Relaxed structures from a DFT study of Co at the Σ5 (001) twist grain boundary in fcc Cu

They can include metastable forms and reference structures, such as a clean host or a free molecule. Learned potentials proposed many of the starting structures, and made any amorphous part.

A slab (CoCu150, net moment 1.8 μB), relaxed in r2SCAN with the first 20 atoms held:
151
Lattice="5.6536 5.6536 0 -5.6536 5.6536 0 0 0 38.16" pbc="T T F"
Cu 0.785 1.468 17.111
Cu -1.386 2.646 17.111
Cu 1.963 3.638 17.111
Cu -0.207 4.817 17.111
Cu 0.785 7.121 17.111
Cu -1.386 8.3 17.111
Cu 1.963 9.292 17.111
Cu -0.207 10.47 17.111
Cu -2.538 5.969 17.332
Cu 3.116 5.969 17.332
Cu 0.289 3.142 19.046
Cu 0.289 8.796 19.046
Cu -3.035 4.294 19.266
Cu 2.619 4.294 19.266
Cu -0.863 5.473 19.266
Cu 4.791 5.473 19.266
Cu -4.213 6.466 19.266
Cu 1.441 6.465 19.266
Cu -2.042 7.644 19.266
Cu 3.612 7.644 19.266
Cu 0.854 1.446 6.49
Cu -1.408 2.577 6.49
Cu -3.669 3.708 6.49
Cu 1.985 3.708 6.49
Cu -0.277 4.839 6.49
Cu -2.538 5.969 6.49
Cu 3.115 5.969 6.49
Cu 0.854 7.1 6.489
Cu -1.407 8.23 6.49
Cu -0.277 10.492 6.49
Cu -0.842 0.881 8.221
Cu 0.289 3.142 8.22
Cu -1.972 4.273 8.22
Cu 3.681 4.273 8.221
Cu -4.234 5.403 8.221
Cu 1.419 5.403 8.22
Cu -0.842 6.535 8.22
Cu -3.104 7.666 8.221
Cu 2.55 7.666 8.221
Cu 0.289 8.796 8.22
Cu 0.853 1.447 10.014
Cu -1.407 2.578 10.014
Cu -3.669 3.707 10.014
Cu 1.984 3.707 10.014
Cu -0.276 4.838 10.014
Cu -2.538 5.969 10.012
Cu 3.115 5.969 10.012
Cu 0.853 7.1 10.014
Cu -1.407 8.231 10.014
Cu -0.276 10.491 10.014
Cu -0.842 0.882 11.797
Cu 0.289 3.142 11.808
Cu -1.971 4.273 11.798
Cu 3.682 4.273 11.797
Cu -4.234 5.402 11.797
Cu 1.42 5.402 11.798
Cu -0.842 6.536 11.798
Cu -3.105 7.665 11.798
Cu 2.549 7.665 11.798
Cu 0.289 8.796 11.808
Cu 0.854 1.438 13.584
Cu -1.416 2.576 13.583
Cu -3.661 3.708 13.583
Cu 1.993 3.708 13.584
Cu -0.277 4.846 13.583
Cu -2.538 5.969 13.573
Cu 3.116 5.969 13.573
Cu 0.855 7.092 13.584
Cu -1.415 8.23 13.583
Cu -0.277 10.5 13.583
Cu 0.288 3.142 15.318
Cu 0.289 8.796 15.318
Cu -0.867 0.871 15.382
Cu -1.982 4.298 15.381
Cu 3.671 4.298 15.382
Cu -4.209 5.413 15.381
Cu 1.445 5.413 15.381
Cu -0.867 6.525 15.381
Cu -3.094 7.64 15.381
Cu 2.56 7.64 15.381
Cu -0.268 1.47 21
Cu 1.96 2.586 21
Cu -1.383 3.698 21.002
Cu -4.81 4.814 21
Cu 0.845 4.814 21.002
Cu -0.267 7.125 21.001
Cu 1.96 8.24 21
Cu -1.383 9.353 21.002
Cu -2.539 5.969 21.064
Cu 3.116 5.969 21.064
Cu -1.972 2.019 22.804
Cu 0.289 3.141 22.812
Cu -3.106 4.265 22.802
Cu 2.549 4.265 22.804
Cu -0.834 5.404 22.802
Cu 4.82 5.403 22.808
Cu -4.244 6.535 22.803
Cu 1.411 6.536 22.802
Cu -1.973 7.674 22.801
Cu 0.289 8.796 22.814
Cu -0.278 1.449 24.596
Cu 1.985 2.576 24.597
Cu -1.408 3.711 24.591
Cu -4.797 4.837 24.596
Cu 0.854 4.838 24.592
Cu -2.538 5.97 24.581
Cu 3.112 5.969 24.585
Cu -0.279 7.099 24.593
Cu 1.985 8.229 24.597
Cu -1.409 9.36 24.595
Cu -1.974 2.011 26.38
Cu 0.286 3.145 26.382
Cu -3.1 4.275 26.38
Cu 2.551 4.274 26.384
Cu -0.844 5.405 26.382
Cu 4.809 5.405 26.373
Cu -4.234 6.532 26.38
Cu 1.418 6.531 26.38
Cu -1.974 7.662 26.383
Cu 0.288 8.795 26.382
Cu -0.275 1.443 28.168
Cu 1.982 2.576 28.171
Cu -1.409 3.704 28.174
Cu -4.802 4.837 28.168
Cu 0.856 4.84 28.175
Cu -2.541 5.966 28.175
Cu 3.117 5.972 28.174
Cu -0.278 7.101 28.174
Cu 1.983 8.232 28.166
Cu -1.41 9.365 28.171
Cu -1.971 2.016 29.973
Cu 0.286 3.141 29.965
Cu -3.105 4.27 29.963
Co 2.542 4.279 29.978
Cu -0.84 5.4 29.96
Cu 4.813 5.407 29.962
Cu -4.228 6.532 29.973
Cu 1.416 6.54 29.966
Cu -1.975 7.662 29.961
Cu 0.28 8.794 29.971
Cu -0.266 1.438 31.705
Cu 1.985 2.579 31.707
Cu -1.416 3.674 31.733
Cu -4.81 4.828 31.703
Cu 0.885 4.835 31.736
Cu -2.573 5.971 31.729
Cu 3.126 5.98 31.706
Cu -0.274 7.135 31.731
Cu 1.982 8.234 31.706
Cu -1.422 9.371 31.706
Cu -0.846 5.408 33.273
